Relaxed structures from a DFT study of these cases:
- Si on In's site with added H near the interface of amorphous Al2O3 on amorphous In3GaZn2O8
- Si on In's site near the interface of amorphous Al2O3 on amorphous In3GaZn2O8

They can include metastable forms and reference structures, such as a clean host or a free molecule. Learned potentials proposed many of the starting structures, and made any amorphous part.

A periodic cell (Al52Ga10HIn29O158SiZn20, charge +2), relaxed in r2SCAN:
271
Lattice="11 0 0 0 11 0 0 0 26.1985" pbc="T T T"
O 7.518 9.487 0.234
O 0.316 10.073 0.206
In 8.242 3.527 0.383
In 2.536 3.75 0.642
O 5.539 7.155 0.642
Zn 6.93 0.247 0.833
Zn 3.583 0.354 0.775
O 9.202 5.187 1.035
In 9.379 9.134 1.046
Ga 5.706 5.259 1.061
In 3.461 7.461 1.11
O 5.948 3.197 1.168
O 1.309 7.742 1.17
O 3.827 5.22 1.438
In 0.06 6.05 1.388
Zn 0.027 2.45 1.617
O 9.162 2.251 1.723
O 3.241 9.69 1.742
O 3.257 2.048 1.935
Zn 1.307 9.722 1.958
O 1.018 3.991 2.287
O 5.811 0.14 2.441
O 9.384 7.522 2.377
O 8.788 10.556 2.535
O 0.829 0.81 2.566
Zn 8.419 5.754 2.718
In 5.285 2.151 2.813
O 6.487 5.611 2.784
O 3.904 7.272 3.188
Zn 4.024 5.179 3.433
Ga 10.265 0.133 3.456
Ga 2.288 1.562 3.49
Zn 8.804 2.746 3.526
O 0.497 6.522 3.609
O 0.164 9.463 3.611
In 4.216 9.484 3.578
O 7.102 1.998 3.985
O 9.373 4.51 4.039
Ga 10.129 7.758 4.072
In 7.197 10.724 4.124
O 3.513 0.404 4.296
O 4.636 3.536 4.261
In 0.571 4.452 4.321
Zn 2.242 7.132 4.256
O 6.072 8.962 4.267
In 6.298 6.896 4.517
O 10.011 1.522 4.605
O 2.559 5.297 4.846
O 1.701 2.584 4.926
O 8.446 7.107 4.953
O 2.791 8.763 5.186
Zn 1.038 9.543 5.375
O 8.778 10.173 5.514
In 6.249 2.905 5.676
O 6.765 5.024 5.801
O 10.728 8.111 5.882
O 6.314 0.524 6.035
Zn 4.28 0.503 6.054
In 8.879 5.006 6.063
O 4.927 6.901 6.118
In 3.085 3.868 6.178
O 0.023 4.847 6.342
In 9.114 1.024 6.425
Zn 1.041 1.658 6.564
O 4.454 2.366 6.668
In 8.745 8.387 6.717
O 8.064 2.949 6.79
O 0.977 10.712 6.875
Zn 0.268 6.59 7.05
In 3.722 8.232 7.037
Zn 5.71 5.631 7.316
O 10.46 2.05 7.604
O 4.242 10.238 7.586
O 9.241 6.453 7.678
O 2.057 2.846 7.796
O 7.057 8.715 7.833
O 1.62 7.812 7.865
In 6.394 10.732 8.002
O 4.117 4.723 8.105
Ga 0.817 9.524 8.231
O 8.375 0.421 8.381
In 4 2.6 8.726
In 8.023 2.499 8.85
O 10.1 9.2 8.909
O 6.019 1.811 8.975
In 0.339 3.143 9.106
O 6.474 5.848 9.13
O 4.167 7.82 9.145
Zn 8.499 5.62 9.259
O 9.309 3.908 9.73
In 6.456 7.941 9.674
Zn 2.079 7.585 9.798
O 1.777 9.712 9.841
In 3.918 10.02 9.762
O 3.381 1.036 9.973
In 4.551 5.475 10.063
O 5.99 9.991 10.097
In 9.367 10.992 10.184
O 10.859 1.41 10.385
O 1.778 3.927 10.417
Ga 10.044 8.042 10.391
Zn 1.57 0.601 10.579
O 0.397 6.861 10.603
O 8.412 7.166 10.558
O 4.562 3.449 10.724
O 7.989 1.545 10.915
Zn 5.919 1.812 10.924
O 2.982 6.61 11.303
Ga 2.956 2.969 11.615
O 5.446 6.946 11.59
O 9.91 9.49 11.602
In 1.237 5.379 11.928
O 3.799 9.153 11.949
In 9.217 2.795 11.986
Si 4.04 7.495 12.226
H 6.396 8.052 12.233
O 2.157 1.428 12.275
Zn 8.352 6.272 12.306
O 10.798 3.922 12.51
O 5.351 1.214 12.644
O 7.976 4.483 12.624
O 6.819 8.843 12.629
Zn 5.797 10.402 12.678
O 2.865 4.285 12.877
O 10.096 1.277 13.339
Ga 10.019 8.982 13.369
Ga 0.916 1.447 13.608
In 2.539 9.469 13.622
O 8.898 7.493 13.659
O 3.722 7.436 13.8
O 0.736 8.375 13.758
O 0.743 5.704 14.014
Ga 5.935 1.986 14.208
O 5.72 3.828 14.24
Al 10.957 4.174 14.247
Al 7.542 4.173 14.32
Zn 3.942 4.534 14.349
O 7.766 2.351 14.378
O 1.47 10.957 14.535
In 7.273 8.543 14.674
O 6.361 10.453 14.668
O 0.989 2.86 14.762
O 9.442 9.877 14.894
Al 0.727 7.099 15
O 9.437 4.42 15.121
In 9.201 1.051 15.261
O 7.32 5.689 15.352
O 3.152 9.314 15.613
O 5.282 1.558 15.925
O 4.132 5.771 15.89
Al 3.757 7.605 15.852
O 5.694 7.69 15.925
Al 8.998 5.962 15.997
O 10.258 7.241 15.989
O 2.032 6.872 16.101
Al 6.167 0.051 16.304
O 3.059 3.536 16.275
Al 1.942 10.497 16.264
Al 5.835 5.849 16.409
Al 9.819 8.95 16.429
Al 1.29 2.639 16.547
O 10.44 2.045 16.711
Al 2.415 5.186 16.675
O 8.122 8.461 16.687
O 7.854 0.38 16.792
O 2.141 1.129 16.841
Al 4.578 2.869 16.95
O 0.382 9.717 16.901
O 0.67 4.348 16.957
O 5.784 4.173 17.212
Al 9.805 3.589 17.363
O 5.522 9.831 17.393
Al 6.562 8.27 17.526
O 8.903 5.165 17.572
O 8.073 2.872 17.807
O 3.891 7.746 17.843
O 6.633 6.421 17.975
Al 7.29 4.431 18.141
O 2.652 10.235 18.145
Al 7.936 1.222 18.351
O 4.24 2.041 18.443
O 2.559 5.322 18.423
Al 4.137 9.39 18.378
Al 2.579 1.134 18.692
O 1.459 2.598 18.708
Al 0.887 9.634 18.652
Al 2.742 6.969 18.953
Al 1.127 4.391 19.09
O 1.358 8.013 19.139
O 6.485 0.613 19.164
O 10.24 3.508 19.156
O 10.17 9.115 19.199
O 9.361 0.876 19.344
O 6.828 8.56 19.27
O 0.058 5.776 19.429
O 0.857 0.233 19.5
Al 10.913 1.856 19.485
Al 7.221 6.822 19.714
O 7.509 4.76 19.88
Al 9.448 5.061 19.936
Al 10.679 7.458 19.888
Al 5.091 1.57 19.966
O 8.939 6.837 20.016
O 4.535 9.377 20.152
Al 9.474 10.344 20.244
Al 6.383 10.014 20.317
O 3.367 0.896 20.377
O 3.442 6.794 20.55
O 1.847 4.316 20.878
O 5.936 6.418 20.887
O 5.909 2.865 20.964
O 7.98 10.231 21.081
O 0.462 1.917 21.22
Al 6.121 4.662 21.338
Al 4.826 7.785 21.326
Al 0.967 0.208 21.439
O 5.569 0.396 21.388
O 2.087 9.842 21.528
Al 3.798 10.513 21.487
O 9.831 4.655 21.618
Al 2.934 5.512 21.643
O 0.148 7.462 21.604
O 10.434 10.398 21.696
O 6.159 8.823 21.981
Al 1.36 3.109 22.077
O 4.35 4.594 22.213
Al 6.487 1.715 22.311
Al 1.691 8.174 22.388
Al 0.09 5.781 22.518
O 3.607 8.277 22.593
O 8.153 2.298 22.689
Al 7.549 9.598 22.675
O 7.169 4.864 22.838
O 1.866 6.313 22.792
O 2.748 2.422 22.996
Al 8.805 4.098 22.965
O 0.619 4.053 23.321
O 3.969 10.929 23.296
O 0.995 0.433 23.407
Al 10.448 10.019 23.409
Al 4.116 3.417 23.522
O 8.973 8.915 23.473
O 7.014 0.099 23.588
O 5.563 2.407 23.695
O 9.8 5.903 23.76
Al 2.628 0.867 23.875
O 0.732 8.822 23.858
O 4.975 6.434 24.094
Al 6.524 5.76 24.247
Al 4.103 7.898 24.225
Al 8.497 1.487 24.26
Al 9.215 7.388 24.418
Al 5.388 10.798 24.367
O 9.814 0.33 24.553
O 9.316 3.373 24.601
O 5.337 9.093 24.831
O 7.521 7.119 24.852
Al 0.046 3.852 24.952
O 3.97 3.393 25.306
Al 0.5 0.614 25.361
O 2.775 8.031 25.358
O 2.316 0.613 25.551
Al 5.651 2.589 25.603
O 6.554 4.601 25.589
Al 0.987 8.411 25.623
O 7.43 1.79 25.666
O 5.155 0.769 25.842
O 10.237 7.76 25.803
Al 6.503 8.206 25.837
O 0.434 2.339 25.863
O 0.98 4.958 25.967

A periodic cell (Al52Ga10HIn29O158SiZn20, charge +2), relaxed in r2SCAN:
271
Lattice="11 0 0 0 11 0 0 0 26.1985" pbc="T T T"
O 7.531 9.492 0.239
O 0.321 10.078 0.21
In 8.242 3.539 0.387
In 2.55 3.765 0.643
O 5.543 7.164 0.621
Zn 6.942 0.256 0.827
Zn 3.585 0.371 0.773
O 9.216 5.198 1.024
Ga 5.717 5.274 1.054
In 3.47 7.472 1.107
In 9.392 9.137 1.051
O 5.964 3.211 1.163
O 1.319 7.75 1.168
O 3.841 5.233 1.439
In 0.075 6.056 1.393
Zn 0.042 2.464 1.619
O 9.176 2.267 1.719
O 3.254 9.703 1.735
O 3.27 2.065 1.93
Zn 1.32 9.732 1.958
O 1.03 4.007 2.288
O 5.832 0.148 2.441
O 9.407 7.528 2.386
O 8.811 10.566 2.537
O 0.848 0.825 2.568
Zn 8.438 5.764 2.709
In 5.301 2.16 2.807
O 6.508 5.638 2.77
O 3.927 7.291 3.18
Zn 4.057 5.201 3.438
Ga 10.285 0.15 3.461
Ga 2.307 1.583 3.491
Zn 8.829 2.776 3.52
O 0.524 6.539 3.613
O 0.182 9.478 3.611
In 4.25 9.504 3.56
O 7.127 2.022 3.966
O 9.399 4.539 4.038
Ga 10.156 7.772 4.085
In 7.232 10.745 4.122
O 4.659 3.549 4.25
O 3.547 0.428 4.279
In 0.598 4.47 4.327
Zn 2.27 7.148 4.254
O 6.1 8.986 4.269
In 6.342 6.923 4.514
O 10.027 1.55 4.596
O 1.725 2.597 4.935
O 2.588 5.314 4.85
O 8.482 7.15 4.975
O 2.824 8.788 5.171
Zn 1.071 9.569 5.365
O 8.816 10.204 5.525
In 6.279 2.936 5.655
O 6.801 5.048 5.759
O 10.78 8.132 5.892
Zn 4.325 0.537 6.027
O 6.365 0.568 6.021
In 8.91 5.048 6.064
O 4.955 6.91 6.099
In 3.1 3.888 6.194
O 0.055 4.87 6.344
In 9.131 1.067 6.423
Zn 1.073 1.661 6.579
O 4.486 2.389 6.661
O 8.081 2.99 6.798
In 8.804 8.432 6.75
O 1.025 10.719 6.874
In 3.752 8.248 7.011
Zn 0.325 6.609 7.065
Zn 5.723 5.616 7.281
O 10.485 2.079 7.596
O 4.316 10.27 7.553
O 9.289 6.488 7.675
O 2.083 2.853 7.812
O 7.092 8.792 7.845
O 1.682 7.811 7.897
In 6.431 10.789 7.992
O 4.138 4.721 8.102
Ga 0.836 9.51 8.217
O 8.403 0.464 8.394
In 4.031 2.594 8.722
In 8.043 2.549 8.859
O 10.112 9.207 8.882
O 6.047 1.8 8.983
In 0.359 3.165 9.112
O 6.527 5.798 9.051
O 4.256 7.9 9.09
Zn 8.542 5.642 9.248
In 6.477 7.905 9.614
O 9.349 3.944 9.736
In 3.918 10.021 9.687
O 1.778 9.749 9.81
O 3.43 1.018 9.947
Zn 2.19 7.639 9.885
In 4.584 5.456 10.066
In 9.421 0.06 10.179
O 5.993 9.936 10.254
O 10.932 1.433 10.366
O 1.787 3.985 10.428
Ga 10.047 8.068 10.388
O 8.408 7.211 10.502
Zn 1.631 0.628 10.569
O 0.463 6.961 10.642
O 4.573 3.429 10.733
O 8.028 1.632 10.915
Zn 5.95 1.883 10.952
O 3.203 6.628 11.28
O 5.659 6.781 11.467
Ga 2.957 3.052 11.634
O 9.876 9.536 11.578
O 3.573 9.092 11.83
In 1.248 5.452 11.906
In 9.163 2.917 12.052
Zn 7.73 6.432 12.214
Si 4.412 7.623 12.246
Zn 5.651 10.272 12.229
O 2.183 1.499 12.272
O 10.77 4.024 12.54
O 5.421 1.086 12.587
O 7.836 4.572 12.65
O 2.882 4.38 12.897
O 5.577 8.584 13.076
O 10.104 1.37 13.337
Ga 9.874 9.009 13.348
O 8.468 7.766 13.45
In 2.41 9.428 13.516
Ga 0.922 1.476 13.592
H 3.148 6.335 13.584
O 3.633 7.17 13.707
O 0.599 8.355 13.744
O 0.84 5.726 14.045
Ga 6.003 1.643 14.247
O 5.547 3.542 14.218
Al 7.234 4.098 14.234
Al 0.011 4.208 14.276
O 7.765 2.369 14.353
Zn 3.776 4.136 14.512
O 1.462 10.955 14.487
In 6.978 8.646 14.631
O 6.505 10.683 14.736
O 1.058 2.882 14.764
O 9.459 9.959 14.868
Al 0.663 7.117 15.033
In 9.202 1.084 15.26
O 9.596 4.396 15.31
O 7.237 5.546 15.352
O 3.076 9.223 15.507
O 4.05 5.74 15.916
O 10.103 7.254 15.859
O 5.335 1.521 16.049
Al 8.916 5.907 15.992
Al 3.681 7.581 15.999
O 5.601 7.642 15.967
O 1.95 6.877 16.171
Al 1.914 10.458 16.213
O 3.076 3.489 16.315
Al 5.761 5.815 16.436
Al 9.723 8.985 16.357
Al 6.264 0.068 16.458
Al 1.282 2.605 16.573
O 8.018 8.513 16.602
O 10.461 2.048 16.712
Al 2.397 5.173 16.714
O 2.123 1.084 16.823
O 7.966 0.362 16.882
O 0.346 9.663 16.864
Al 4.599 2.823 17.008
O 0.723 4.339 16.995
Al 9.814 3.641 17.265
O 5.745 4.165 17.265
O 5.499 9.793 17.393
Al 6.54 8.24 17.53
O 8.881 5.205 17.611
O 8.076 2.89 17.777
O 3.845 7.741 17.885
O 6.613 6.41 17.974
Al 7.283 4.431 18.147
O 2.634 10.195 18.109
Al 7.965 1.266 18.396
Al 4.123 9.385 18.409
O 4.201 2.015 18.488
O 2.57 5.312 18.457
Al 0.849 9.619 18.618
Al 2.553 1.092 18.695
O 1.465 2.578 18.696
Al 2.699 6.958 18.999
O 6.476 0.618 19.135
O 10.249 3.523 19.11
Al 1.112 4.382 19.078
O 1.333 8.02 19.157
O 10.145 9.122 19.205
O 6.824 8.545 19.269
O 9.362 0.912 19.402
O 0.062 5.787 19.424
O 0.852 0.223 19.47
Al 10.913 1.871 19.468
Al 7.214 6.808 19.722
O 7.497 4.749 19.886
Al 9.45 5.056 19.908
Al 10.66 7.464 19.899
Al 5.07 1.546 19.99
O 8.929 6.831 20.023
O 4.534 9.358 20.163
Al 6.382 9.995 20.323
Al 9.471 10.355 20.254
O 3.34 0.848 20.396
O 3.427 6.797 20.58
O 1.834 4.315 20.881
O 5.923 6.402 20.884
O 5.904 2.844 20.972
O 7.974 10.234 21.081
O 0.474 1.912 21.201
Al 6.119 4.645 21.336
Al 4.83 7.766 21.348
Al 0.976 0.203 21.414
O 5.569 0.376 21.381
O 2.068 9.819 21.525
Al 3.784 10.469 21.51
O 9.832 4.65 21.599
O 0.138 7.456 21.612
Al 2.927 5.498 21.655
O 10.438 10.405 21.695
O 6.172 8.807 21.979
Al 1.354 3.103 22.076
O 4.348 4.583 22.212
Al 6.498 1.694 22.318
Al 1.683 8.169 22.391
Al 0.086 5.775 22.507
O 3.612 8.311 22.596
O 8.159 2.302 22.688
Al 7.552 9.6 22.68
O 7.169 4.864 22.832
O 1.864 6.314 22.8
O 2.744 2.423 22.998
Al 8.81 4.109 22.956
O 0.612 4.05 23.317
O 3.967 10.932 23.302
O 0.995 0.433 23.401
Al 10.46 10.034 23.409
Al 4.119 3.407 23.52
O 8.982 8.927 23.475
O 7.006 0.103 23.576
O 5.565 2.396 23.695
O 9.791 5.899 23.748
Al 2.623 0.869 23.872
O 0.734 8.825 23.86
O 4.986 6.458 24.052
Al 6.529 5.772 24.234
Al 4.112 7.917 24.226
Al 8.526 1.525 24.267
Al 9.225 7.394 24.411
Al 5.39 10.814 24.37
O 9.82 0.343 24.558
O 9.32 3.374 24.598
O 7.527 7.13 24.842
O 5.347 9.108 24.832
Al 0.051 3.857 24.954
O 3.979 3.401 25.304
Al 0.502 0.62 25.369
O 2.782 8.038 25.355
O 2.317 0.619 25.549
Al 5.66 2.597 25.6
O 6.556 4.616 25.579
Al 0.992 8.415 25.623
O 7.439 1.799 25.662
O 5.162 0.779 25.848
O 10.244 7.761 25.801
Al 6.516 8.218 25.831
O 0.438 2.345 25.864
O 0.99 4.965 25.964

A periodic cell (Al52Ga10HIn29O158SiZn20, charge +2), relaxed in r2SCAN:
271
Lattice="11 0 0 0 11 0 0 0 26.1985" pbc="T T T"
O 7.509 9.483 0.235
O 0.307 10.069 0.21
In 8.235 3.525 0.382
In 2.529 3.753 0.639
O 5.532 7.153 0.64
Zn 6.917 0.242 0.836
Zn 3.568 0.357 0.775
O 9.192 5.188 1.037
In 9.368 9.13 1.049
Ga 5.699 5.257 1.06
In 3.456 7.465 1.113
O 5.938 3.196 1.167
O 1.302 7.738 1.173
O 3.818 5.223 1.436
In 0.053 6.047 1.395
Zn 0.022 2.461 1.618
O 9.156 2.255 1.728
O 3.232 9.693 1.747
O 3.246 2.053 1.934
Zn 1.296 9.716 1.964
O 1.007 4.005 2.29
O 5.803 0.142 2.446
O 9.375 7.524 2.388
O 8.778 10.555 2.537
O 0.823 0.817 2.564
Zn 8.409 5.757 2.719
In 5.276 2.153 2.816
O 6.479 5.613 2.784
O 3.897 7.276 3.192
Ga 10.259 0.141 3.446
Zn 4.012 5.183 3.43
Ga 2.279 1.57 3.493
Zn 8.795 2.753 3.53
O 0.485 6.533 3.623
O 0.155 9.471 3.62
In 4.204 9.491 3.586
O 7.092 2.005 3.989
O 9.364 4.517 4.044
Ga 10.114 7.768 4.086
In 7.188 10.729 4.132
O 3.509 0.417 4.297
O 4.629 3.544 4.257
In 0.562 4.462 4.329
Zn 2.233 7.142 4.263
O 6.06 8.967 4.274
In 6.281 6.898 4.518
O 10 1.521 4.603
O 2.553 5.306 4.846
O 1.693 2.592 4.93
O 8.429 7.116 4.964
O 2.78 8.772 5.194
Zn 1.023 9.547 5.391
O 8.753 10.172 5.534
In 6.244 2.923 5.677
O 6.752 5.04 5.814
O 10.705 8.128 5.897
O 6.308 0.532 6.043
Zn 4.279 0.522 6.056
In 8.87 5.02 6.067
O 4.921 6.92 6.13
In 3.08 3.888 6.183
O 0.016 4.861 6.349
In 9.11 1.031 6.425
Zn 1.044 1.665 6.574
O 4.449 2.386 6.668
In 8.706 8.388 6.737
O 8.067 2.963 6.78
O 0.986 10.719 6.893
Zn 0.256 6.608 7.058
In 3.717 8.247 7.051
Zn 5.713 5.669 7.342
O 10.46 2.05 7.612
O 4.239 10.253 7.58
O 9.238 6.465 7.684
O 2.052 2.869 7.795
O 1.614 7.827 7.881
O 7.069 8.718 7.939
In 6.393 10.731 8.01
O 4.114 4.747 8.124
Ga 0.824 9.536 8.254
O 8.369 0.439 8.374
In 4 2.626 8.727
In 8.015 2.519 8.842
O 6.017 1.833 8.965
O 10.111 9.233 8.951
In 0.335 3.173 9.099
O 6.47 5.878 9.144
O 4.152 7.87 9.172
Zn 8.473 5.636 9.256
O 9.304 3.926 9.721
In 3.905 10.045 9.749
Zn 2.095 7.599 9.816
In 6.438 7.972 9.82
O 1.77 9.729 9.878
O 3.366 1.055 9.953
In 4.565 5.47 10.095
O 5.967 10.061 10.124
In 9.383 0.022 10.161
O 10.862 1.438 10.391
O 1.774 3.952 10.418
Ga 10.033 8.048 10.404
Zn 1.571 0.633 10.577
O 0.4 6.894 10.621
O 8.409 7.171 10.561
O 4.559 3.445 10.733
O 7.995 1.557 10.905
Zn 5.923 1.802 10.912
O 2.972 6.66 11.342
Ga 2.948 2.986 11.616
O 5.459 6.865 11.593
O 9.749 9.48 11.639
In 1.234 5.403 11.935
In 9.217 2.816 11.972
O 3.91 9.165 11.998
H 7.812 9.159 12.127
Si 4.099 7.481 12.246
O 2.163 1.44 12.277
Zn 8.207 6.308 12.301
O 10.805 3.924 12.504
O 6.94 8.897 12.461
O 5.341 1.21 12.626
O 7.962 4.492 12.622
Zn 5.748 10.371 12.59
O 2.861 4.304 12.875
O 10.097 1.283 13.329
Ga 10.044 8.973 13.402
Ga 0.917 1.44 13.604
In 2.576 9.456 13.628
O 8.871 7.5 13.656
O 0.755 8.361 13.75
O 3.759 7.43 13.82
O 0.736 5.698 14.023
Ga 5.915 1.992 14.177
O 5.711 3.83 14.238
Al 10.954 4.166 14.242
Al 7.537 4.164 14.313
Zn 3.937 4.542 14.345
O 7.751 2.34 14.359
O 1.476 10.938 14.518
In 7.236 8.511 14.622
O 6.257 10.358 14.626
O 0.985 2.852 14.76
O 9.453 9.886 14.897
Al 0.73 7.09 15.009
O 9.433 4.405 15.117
In 9.197 1.057 15.247
O 7.317 5.679 15.343
O 3.143 9.297 15.625
O 5.266 1.535 15.889
O 4.127 5.754 15.901
Al 3.757 7.59 15.857
O 5.691 7.669 15.913
Al 8.992 5.951 15.991
O 10.25 7.237 15.978
O 2.032 6.857 16.107
Al 6.132 0.013 16.253
O 3.053 3.519 16.275
Al 1.93 10.482 16.258
Al 5.834 5.83 16.405
Al 9.803 8.945 16.427
Al 1.287 2.628 16.545
O 7.816 0.37 16.746
O 10.435 2.032 16.705
Al 2.415 5.169 16.679
O 8.106 8.455 16.657
O 2.131 1.113 16.834
Al 4.577 2.845 16.933
O 0.375 9.701 16.897
O 0.666 4.335 16.959
O 5.784 4.149 17.202
Al 9.801 3.577 17.357
O 5.512 9.816 17.382
Al 6.559 8.26 17.511
O 8.896 5.151 17.564
O 8.071 2.851 17.794
O 3.89 7.731 17.844
O 6.627 6.408 17.966
Al 7.287 4.409 18.136
O 2.644 10.221 18.144
Al 7.919 1.196 18.32
O 4.24 2.016 18.427
O 2.554 5.306 18.426
Al 4.132 9.377 18.374
Al 0.881 9.618 18.647
Al 2.575 1.119 18.685
O 1.453 2.582 18.702
Al 2.737 6.955 18.951
Al 1.119 4.376 19.087
O 1.352 7.998 19.135
O 6.481 0.594 19.159
O 10.231 3.493 19.151
O 10.161 9.098 19.191
O 9.35 0.852 19.314
O 6.826 8.549 19.258
O 0.05 5.76 19.427
O 0.847 0.217 19.495
Al 10.902 1.839 19.473
Al 7.213 6.81 19.704
O 7.502 4.743 19.873
Al 9.44 5.046 19.934
Al 10.672 7.444 19.884
Al 5.088 1.554 19.957
O 8.93 6.823 20.011
O 4.53 9.364 20.149
Al 9.465 10.33 20.234
Al 6.378 10.001 20.31
O 3.361 0.885 20.369
O 3.434 6.783 20.55
O 1.838 4.303 20.875
O 5.929 6.406 20.878
O 5.899 2.853 20.958
O 7.973 10.22 21.076
O 0.451 1.905 21.211
Al 6.112 4.65 21.332
Al 4.82 7.772 21.325
Al 0.958 0.196 21.43
O 5.563 0.383 21.384
O 2.08 9.832 21.524
Al 3.792 10.503 21.483
O 9.821 4.644 21.618
Al 2.925 5.499 21.641
O 0.141 7.451 21.6
O 10.425 10.386 21.688
O 6.155 8.81 21.977
Al 1.347 3.096 22.073
O 4.342 4.583 22.21
Al 6.477 1.704 22.306
Al 1.683 8.164 22.386
Al 0.082 5.772 22.516
O 3.599 8.27 22.591
O 8.143 2.288 22.688
Al 7.542 9.589 22.672
O 7.159 4.855 22.834
O 1.858 6.303 22.791
O 2.736 2.41 22.992
Al 8.794 4.085 22.962
O 0.61 4.042 23.318
O 3.96 10.921 23.293
O 0.982 0.423 23.401
Al 10.443 10.015 23.404
Al 4.106 3.405 23.518
O 8.968 8.911 23.472
O 7.006 0.091 23.586
O 5.554 2.395 23.692
O 9.796 5.899 23.761
Al 2.615 0.855 23.87
O 0.724 8.813 23.856
O 4.969 6.43 24.089
Al 6.517 5.755 24.243
Al 4.095 7.893 24.224
Al 8.483 1.476 24.26
Al 9.21 7.384 24.418
Al 5.378 10.794 24.366
O 9.805 0.324 24.553
O 9.306 3.368 24.6
O 7.514 7.115 24.848
O 5.329 9.089 24.829
Al 0.035 3.849 24.95
O 3.962 3.389 25.302
Al 0.488 0.61 25.365
O 2.768 8.028 25.359
O 2.304 0.606 25.546
Al 5.642 2.584 25.602
O 6.547 4.598 25.587
Al 0.978 8.407 25.624
O 7.421 1.785 25.667
O 5.144 0.764 25.843
O 10.228 7.757 25.807
Al 6.496 8.201 25.833
O 0.423 2.335 25.864
O 0.969 4.954 25.966
